Relaxed structures: amorphous Co60B28Si12

A learned potential made each cell by melting and quenching, and DFT then relaxed it at 0 K.

A cell of the glass, with its volume free (28 B, 60 Co and 12 Si atoms), relaxed in r2SCAN:
100
Lattice="9.7374 0 0 0 9.7374 0 0 0 9.7374" pbc="T T T"
Co 1.307 0.358 0.416
Co 4.477 4.069 0.427
Co 1.13 6.235 0.68
Si 9.575 8.31 0.706
Co 6.757 3.068 0.798
B 7.514 8.855 0.849
Co 8.501 4.866 0.857
B 2.585 4.75 1.022
B 2.008 8.131 1.016
B 3.194 1.393 1.059
Co 3.602 6.56 1.058
Co 8.619 0.796 1.338
Co 5.782 7.877 1.256
Co 3.693 9.245 1.266
Co 6.078 0.654 1.366
B 0.675 1.912 1.39
B 4.857 2.317 1.415
Co 6.176 5.564 1.446
Co 0.796 3.871 1.591
B 8.66 2.932 1.821
Co 8.177 7.058 1.958
Co 3 3.206 2.198
B 4.035 4.977 2.256
B 0.067 5.858 2.355
B 7.322 4.075 2.533
Co 0.75 7.671 2.645
Co 1.844 0.304 2.69
Co 5.377 3.638 2.893
Co 4.189 1.371 3.035
Co 7.146 1.904 3.019
Co 2.107 5.443 2.96
B 6.543 7.297 3.025
Si 2.919 7.854 3.052
Co 7.394 9.161 3.143
Si 5.097 8.991 3.199
Co 0.097 2.054 3.309
Co 9.079 4.382 3.39
Co 4.701 6.55 3.364
B 1.422 3.564 3.613
B 2.183 1.978 3.666
Si 9.578 9.593 3.823
Co 7.057 5.643 3.864
B 0.956 6.489 4.392
Co 8.852 7.362 4.471
B 5.209 2.526 4.617
Co 3.358 3.521 4.554
Co 7.149 3.456 4.804
Co 1.568 8.464 4.754
Si 3.125 0.622 4.916
Si 5.215 4.801 4.856
Co 5.59 0.597 4.971
B 9.292 3.155 5.044
Co 6.363 7.722 5.041
Co 8.251 1.298 5.116
Co 2.881 6.225 5.115
B 7.901 9.001 5.137
Co 1.041 4.615 5.267
Co 4.059 8.321 5.364
Co 1.373 2.116 5.586
Si 8.638 5.255 5.643
B 4.769 6.544 6.009
Co 9.609 9.328 6.337
B 2.52 3.631 6.4
Si 6.39 2.129 6.497
Co 0.709 6.829 6.481
Co 4.075 2.153 6.551
Co 6.562 5.488 6.593
Co 4.124 4.762 6.8
Co 8.043 7.459 6.829
Si 2.244 8.851 6.799
Co 7.099 9.614 6.831
B 2.065 5.321 6.876
Co 8.41 3.127 6.973
Si 4.791 0.045 7.106
B 8.582 1.145 7.21
Co 3.237 6.914 7.383
Co 5.659 7.674 7.374
B 2.404 2.296 7.599
Co 0.927 3.682 7.611
Si 0.797 1.082 8.001
Co 8.779 5.388 8.046
Co 5.899 3.669 8.146
B 3.84 3.38 8.311
B 0.994 6.008 8.335
B 9.388 7.304 8.334
Co 2.968 0.53 8.452
Co 7.255 1.636 8.666
Co 1.416 8.1 8.723
Co 8.726 9.35 8.701
B 7.828 3.714 8.843
Co 2.689 5.038 8.818
Co 5.104 5.986 8.846
Co 6.177 9.286 9.043
Si 4.042 8.134 9.106
Co 4.799 1.748 9.237
B 6.917 5.131 9.198
Co 7.466 7.104 9.285
B 0.61 4.518 9.379
Co 9.358 2.619 9.486
Co 2.218 2.722 9.618

A cell of the glass, with its volume free (28 B, 60 Co and 12 Si atoms), relaxed in r2SCAN:
100
Lattice="9.7478 0 0 0 9.7478 0 0 0 9.7478" pbc="T T T"
Co 1.786 9.084 0.059
Co 7.956 1.176 0.201
Co 0.13 5.341 0.202
B 3.946 6.215 0.215
Co 6.647 8.997 0.212
Co 6.622 3.066 0.804
B 0.832 3.569 0.865
Si 5.823 7.037 0.943
Co 9.271 8.953 0.944
Co 3.593 0.727 1.147
B 2.206 2.499 1.079
Co 2.549 4.736 1.131
Co 5.013 4.715 1.138
Co 7.429 5.4 1.122
B 5.972 0.963 1.235
B 9.131 6.831 1.333
Co 0.414 1.538 1.406
Co 1.422 7.057 1.648
B 3.037 8.547 1.649
B 7.422 0.004 1.884
Co 8.792 3.609 1.954
B 0.731 5.044 2.097
Co 3.905 6.742 2.136
Co 7.58 7.804 2.202
Co 5.103 8.918 2.233
Co 3.607 2.857 2.475
B 2.117 1.459 2.555
Co 1.392 9.345 2.588
B 5.084 1.519 2.66
B 9.593 7.888 2.737
Co 7.171 1.784 2.814
Co 1.185 3.217 2.947
B 7.238 4.373 2.874
B 3.97 4.846 2.855
Co 8.822 5.867 3.139
Co 6.084 6.166 3.105
B 9.211 2.016 3.257
Co 8.871 9.743 3.287
Co 5.558 3.575 3.424
Co 2.166 5.609 3.579
Co 3.48 0.639 3.714
B 4.864 7.643 3.849
Co 2.912 8.03 3.801
B 0.487 4.777 3.888
Co 6.688 9.169 4.028
B 2.607 2.427 4.129
B 3.529 3.912 4.309
Co 1.02 1.202 4.48
Co 8.872 3.61 4.527
Co 0.545 8.151 4.643
Co 5.59 1.272 4.713
Co 4.291 5.764 4.723
Si 7.997 7.319 4.653
B 6.793 2.939 4.824
Co 7.005 5.055 4.856
B 4.436 8.992 4.997
Co 8.158 1.432 5.092
Co 1.624 3.773 5.355
Co 0.11 5.887 5.507
Co 5.845 7.544 5.533
Si 2.29 6.701 5.62
Co 4.922 3.4 5.786
Si 3.593 1.496 5.883
Co 2.511 9.222 5.935
B 0.009 2.383 5.952
Si 0.21 0.049 6.242
B 9.185 7.727 6.424
Co 7.599 9.109 6.367
Si 5.597 5.423 6.588
Co 7.429 3.576 6.671
Si 6.335 1.626 6.824
Co 7.622 6.43 6.918
Co 4.954 9.557 6.867
Co 1.678 1.852 7.068
Co 9.63 4.034 7.131
Co 3.4 4.923 7.056
B 1.469 5.251 7.123
Co 3.937 7.295 7.141
Co 8.669 1.477 7.498
B 3.423 2.976 7.573
Co 0.092 6.502 7.821
Si 1.765 8.196 7.795
Si 6.186 7.968 7.923
B 7.193 0.137 8.25
Co 5.414 3.572 8.211
Co 9.215 8.895 8.248
Si 3.258 0.64 8.447
B 7.212 2.611 8.582
Si 7.843 4.864 8.629
Co 1.83 3.818 8.657
Co 5.642 5.913 8.759
Co 2.274 6.281 8.926
Si 0.59 1.064 8.963
Co 5.525 1.176 9.017
B 3.775 4.703 9.062
Co 9.133 3.098 9.301
Co 7.992 7.092 9.368
Co 4.169 8.212 9.479
B 0.434 7.42 9.558
Co 3.85 2.774 9.695

A cell of the glass, with its volume free (28 B, 60 Co and 12 Si atoms), relaxed in r2SCAN:
100
Lattice="9.7576 0 0 0 9.7576 0 0 0 9.7576" pbc="T T T"
B 7.311 0.973 0.115
Co 3.982 8.801 0.118
Co 2.922 6.458 0.2
Co 1.569 0.205 0.387
Co 8.57 2.653 0.352
B 6.253 7.836 0.386
Co 0.915 7.737 0.704
Co 6.078 2.225 0.959
B 6.698 4.074 1.008
B 4.436 0.938 1.255
B 0.559 1.75 1.327
Si 2.53 4.473 1.268
Co 8.953 0.26 1.447
Co 4.706 4.551 1.35
Co 6.308 9.515 1.428
Co 2.666 2.206 1.46
B 9.318 6.654 1.486
Co 8.324 4.944 1.552
Co 0.597 3.652 1.724
Co 4.919 7.119 1.825
Co 7.444 7.281 1.968
B 4.405 9.099 2.14
Co 2.624 8.149 2.235
B 6.324 5.52 2.27
Co 1.253 5.947 2.514
Co 8.521 2.486 2.577
B 3.294 6.097 2.572
Si 1.365 0.264 2.734
Si 4.452 2.736 2.71
B 7.742 9.099 2.869
Co 6.524 3.582 3.003
Co 0.06 8.099 2.973
Co 3.58 0.693 3.245
Si 6.736 1.225 3.191
B 8.91 6.292 3.151
B 1.564 4.152 3.525
B 5.995 6.87 3.627
Co 0.832 2.285 3.733
Co 9.379 4.43 3.678
Co 5.734 8.945 3.806
B 1.857 7.338 3.926
Co 8.941 0.504 4.048
Co 4.847 4.935 4.044
Co 3.995 7.221 4.125
Co 7.32 5.422 4.327
Co 7.878 7.801 4.399
Co 2.964 2.967 4.521
Co 5.337 2.103 4.742
Co 2.466 5.51 4.681
Co 8.181 2.831 4.986
Co 0.16 6.441 5.005
B 6.272 3.76 5.095
Si 3.952 9.222 5.133
B 7.262 9.58 5.067
Co 1.885 0.657 5.165
Si 0.234 8.815 5.316
B 8.82 4.693 5.649
B 3.693 1.484 5.729
B 0.255 1.772 5.733
Co 0.941 3.995 5.671
Co 5.93 6.867 5.758
B 3.878 6.274 5.921
Co 2.285 7.856 5.874
B 8.018 6.325 6.117
B 6.635 2.375 6.295
Co 5.792 0.298 6.398
Si 3.428 4.259 6.394
Co 8.264 0.908 6.454
Co 7.161 4.446 6.734
Co 7.692 8.296 6.727
Co 2.188 2.346 6.942
Co 3.455 0.169 7.246
Co 4.713 2.502 7.213
Co 0.01 7.746 7.218
Co 0.955 0.363 7.409
Co 9.295 2.96 7.367
Co 9.506 5.431 7.374
Co 2.195 5.944 7.457
Si 3.947 7.711 7.538
B 6.947 6.316 7.581
Co 4.854 5.634 7.71
B 1.29 4.05 7.753
B 7.078 0.121 7.95
Co 7.005 2.297 8.241
Co 5.992 7.937 8.227
Co 2.038 8.298 8.432
Si 9.051 1.025 8.689
B 0.857 6.747 8.743
Co 3.122 3.976 8.799
Co 5.348 0.659 8.939
Si 8.075 4.466 8.9
Si 5.446 3.774 9.004
B 0.145 8.858 9.025
Si 3.186 1.516 9.052
Co 1.128 2.536 9.232
Co 8.651 6.704 9.368
Co 7.916 8.883 9.363
B 4.778 6.9 9.461
Co 0.706 4.972 9.579
Co 6.412 5.828 9.748

A cell of the glass, with its volume free (28 B, 60 Co and 12 Si atoms), relaxed in r2SCAN:
100
Lattice="9.75 0 0 0 9.75 0 0 0 9.75" pbc="T T T"
Si 5.837 1.813 0.11
Co 4.845 4.56 0.237
Co 1.021 6.997 0.402
B 3.926 0.394 0.536
B 8.408 6.746 0.733
B 0.054 0.571 0.88
Co 2.062 0.963 0.968
Co 3.896 2.476 1.013
B 1.964 3.054 0.959
B 1.327 8.803 1.132
Co 3.297 6.379 1.289
Si 6.619 8.457 1.302
Co 8.573 4.824 1.433
B 3.153 4.331 1.486
Co 8.981 8.535 1.54
Co 7.845 1.072 1.638
Co 0.203 2.5 1.587
Co 6.326 3.279 1.749
Si 6.256 5.629 1.71
Co 1.194 4.902 1.792
Co 5.338 0.563 1.941
B 9.55 6.568 2.118
Co 3.284 8.836 2.063
B 8.186 2.891 2.336
Co 1.521 7.35 2.748
Co 5.26 7.332 2.817
Co 0.92 0.265 2.866
Co 4.502 4.895 2.948
Co 2.454 3.111 2.977
Co 7.724 6.796 2.954
B 9.69 3.821 3.113
B 8.725 0.203 3.224
Si 4.741 2.694 3.328
B 3.395 7.138 3.469
Co 6.947 9.072 3.542
Co 7.671 4.304 3.599
Co 3.333 0.943 3.651
Co 6.827 1.821 3.701
Si 2.357 5.245 3.737
B 5.312 0.613 3.963
Co 9.261 2.015 3.996
Co 9.721 5.658 3.959
B 6.131 5.842 3.958
Co 9.417 8.226 4.082
B 1.499 1.696 4.237
Si 2.153 8.886 4.417
B 6.325 7.514 4.745
Co 4.552 8.712 4.753
B 8.381 0.278 4.975
Co 1.153 3.625 4.975
Co 5.854 4.14 5.011
B 2.83 2.434 5.082
Co 4.372 6.263 5.125
B 8.838 4.076 5.213
Co 1.756 6.797 5.233
Co 7.675 5.937 5.319
Co 4.791 1.969 5.579
Co 6.45 0.234 5.716
Co 7.623 2.446 5.705
B 9.517 7.009 5.767
Co 2.64 0.695 6.066
Si 3.875 4.007 6.066
Co 7.942 8.223 6.055
Co 0.611 8.926 6.208
Co 0.207 5.216 6.527
Co 3.201 8.051 6.581
Si 9.547 2.79 6.846
B 5.894 3.315 6.811
Co 8.711 0.635 7.023
Co 5.633 7.853 7.028
Si 4.609 0.252 7.133
Co 2.83 5.581 7.089
Co 2.027 2.97 7.179
Co 7.718 4.2 7.241
B 1.08 0.955 7.315
Si 7.354 6.429 7.44
Co 5.326 5.266 7.519
B 9.158 7.774 7.595
B 6.855 9.4 7.603
Co 1.271 7.213 7.729
B 2.019 9.214 7.68
Co 6.516 1.668 7.775
B 4.073 6.898 7.937
Co 4.365 2.884 8.16
B 1.281 5.337 8.34
Co 2.9 1.058 8.567
B 6.224 3.653 8.577
Co 9.159 5.946 8.759
Co 0.361 1.798 8.928
Co 0.363 9.097 8.913
B 2.741 6.311 9.035
Co 7.632 8.025 9.016
Si 8.09 0.553 9.227
Co 5.422 9.375 9.171
Co 2.615 4.235 9.273
Co 2.962 8.376 9.322
Co 7.031 5.332 9.41
Si 0.277 3.945 9.471
Co 7.907 2.929 9.588
Co 5.229 6.977 9.584
